Relaxed point defects in BaBeH4 (Pnma)

Each is one defect in a periodic cell, named by the atoms that it adds and removes. Nearby atoms may have rearranged, and its site needn't be the most stable one. Unless it was free, the lattice is the bulk crystal's, which may come from another functional.

One Ba vacancy (Ba15Be16H64), relaxed in r2SCAN:
95
Lattice="-8.7425 0 6.89 8.7425 0 6.89 0 9.9543 -20.6699" pbc="T T T"
Ba 2.807 8.901 -16.237
Ba -1.596 8.841 -14.866
H 2.913 8.8 -13.453
H 5.333 8.737 -12.878
H -3.413 8.761 -12.873
H -0.688 7.658 -12.586
H -0.713 9.952 -12.557
Be -4.811 8.744 -12.474
Be 3.949 8.786 -12.442
Be -0.483 8.802 -11.717
H -4.985 7.589 -11.601
H 3.689 7.655 -11.577
H -5.07 9.863 -11.638
H 3.771 9.949 -11.602
H 0.901 8.799 -11.29
H -7.791 8.584 -11.156
H -1.515 8.757 -10.704
H 7.284 8.855 -10.691
H 1.617 6.41 -9.988
H -0.806 6.397 -9.411
H 5.157 7.436 -9.202
Ba 2.849 8.869 -9.234
H -3.572 7.475 -9.135
Be 0.578 6.384 -8.994
Be 4.954 6.273 -8.359
Be -3.772 6.323 -8.282
H -7.955 7.517 -8.317
H 0.783 5.238 -8.132
H 0.779 7.562 -8.139
Ba -1.595 8.744 -8.064
H 3.598 6.242 -7.897
H -5.117 6.304 -7.778
H 6.019 6.276 -7.369
H -2.684 6.351 -7.318
H 2.988 8.569 -6.643
Ba 1.805 6.329 -5.86
Ba -7.115 6.316 -5.82
H -0.66 7.527 -5.541
H -0.335 4.791 -5.378
Be -0.596 3.581 -4.661
H -5.113 5.008 -4.711
Ba -2.817 6.205 -4.673
H 3.694 4.902 -4.626
Ba 6.047 6.291 -4.585
Be -0.347 8.074 -4.232
H 0.562 3.116 -3.85
H -1.755 3.757 -3.842
H -0.479 6.849 -3.316
H 1.856 6.28 -3.128
Be 0.396 1.979 -2.831
Ba -6.007 3.754 -2.465
Be 0.648 6.465 -2.393
H -3.573 5.124 -2.317
Ba 2.885 3.791 -2.207
H 5.196 5.171 -2.23
H 0.366 5.282 -1.653
H 0.621 2.651 -1.614
Ba -1.659 3.74 -1.055
Ba 7.221 3.81 -1.13
H -2.718 1.257 -0.399
H 0.728 0.641 -0.222
H 2.771 3.981 0.339
H -5.921 3.76 0.425
H 5.182 3.907 0.778
H -3.501 3.749 0.938
H -0.73 4.972 1.15
H 7.944 2.571 1.237
H -0.636 2.674 1.224
Be 3.81 3.845 1.309
Be -4.858 3.749 1.418
Be -0.459 3.846 2.052
Ba 5.851 1.285 2.225
H 3.697 2.735 2.189
Ba -2.596 1.346 2.337
H -5.044 2.597 2.271
H 0.827 4.103 2.613
H -1.547 3.841 3.035
H -7.167 1.241 3.738
H 1.558 1.34 3.876
H 7.887 1.298 4.098
H -0.852 1.368 4.458
H 5.185 0.147 4.642
H -3.503 0.181 4.562
H -3.487 2.492 4.572
H 5.122 2.437 4.668
Be 0.538 1.33 4.858
Be -3.758 1.335 5.4
Be 4.949 1.281 5.503
H 0.732 0.163 5.699
H -5.134 1.332 5.742
H 0.757 2.469 5.739
H 3.594 1.25 5.97
H -2.769 1.323 6.449
H -7.792 0.035 7.052
Ba 1.702 1.235 7.94
